Relaxed crystal structures

RbTl(SO4)2 (R32), relaxed in r2SCAN:
{"group": "R32", "cell": {"a": 4.907, "c": 25.875}, "sites": [["Rb", "3a", 0, 0, 0], ["Tl", "3b", 0, 0, 0.5], ["S", "6c", 0, 0, 0.2414], ["O", "6c", 0, 0, 0.2975], ["O", "18f", 0.0061, 0.7166, 0.2218]]}

RbTaWO6 (Imma), relaxed in r2SCAN:
{"group": "Imma", "cell": {"a": 7.347, "b": 7.292, "c": 10.374}, "sites": [["W", "4a", 0, 0, 0], ["Ta", "4c", 0.25, 0.25, 0.25], ["Rb", "4e", 0, 0.25, 0.6158], ["O", "4e", 0, 0.25, 0.942], ["O", "4e", 0, 0.25, 0.3152], ["O", "16j", 0.1826, 0.0595, 0.1225]]}

RbTaO2(SeO4) (P21/m), relaxed in r2SCAN:
{"group": "P2_1/m", "cell": {"a": 8.899, "b": 5.952, "c": 5.72, "beta": 89.26}, "sites": [["Ta", "2a", 0, 0, 0], ["Rb", "2e", 0.3021, 0.25, 0.4888], ["Se", "2e", 0.3398, 0.75, 0.9672], ["O", "4f", 0.2292, 0.5242, 1.0297], ["O", "2e", 0.4772, 0.75, 0.1457], ["O", "2e", 0.3794, 0.75, 0.6911], ["O", "2e", -0.0016, 0.25, 0.223], ["O", "2e", 1.0247, 0.25, 0.7799]]}

RbTaO2(SeO4) (Aem2), relaxed in r2SCAN:
{"group": "Aem2", "cell": {"a": 10.33, "b": 7.496, "c": 7.883}, "sites": [["Ta", "4a", 0, 0, 0], ["O", "4a", 0, 0, 0.2667], ["Rb", "4c", 0.3314, 0.25, 0.6252], ["Se", "4c", 0.2767, 0.25, 0.0808], ["O", "8d", 0.1938, 0.0698, 0.014], ["O", "4c", 0.2952, 0.25, 0.2826], ["O", "4c", 0.4114, 0.25, 0.9758], ["O", "4c", 0.0475, 0.25, 0.5242]]}

RbTaMoO6 (Ima2), relaxed in r2SCAN:
{"group": "Ima2", "cell": {"a": 7.315, "b": 9.934, "c": 7.861}, "sites": [["Rb", "4b", 0.25, 0.1421, 0], ["Ta", "4a", 0, 0, 0.4054], ["Mo", "4b", 0.25, 0.7636, 0.6932], ["O", "4b", 0.25, 0.0699, 0.3885], ["O", "4b", 0.25, 0.6618, 0.3913], ["O", "8c", 0.0709, 0.631, 0.0752], ["O", "8c", 0.071, 0.632, 0.7197]]}
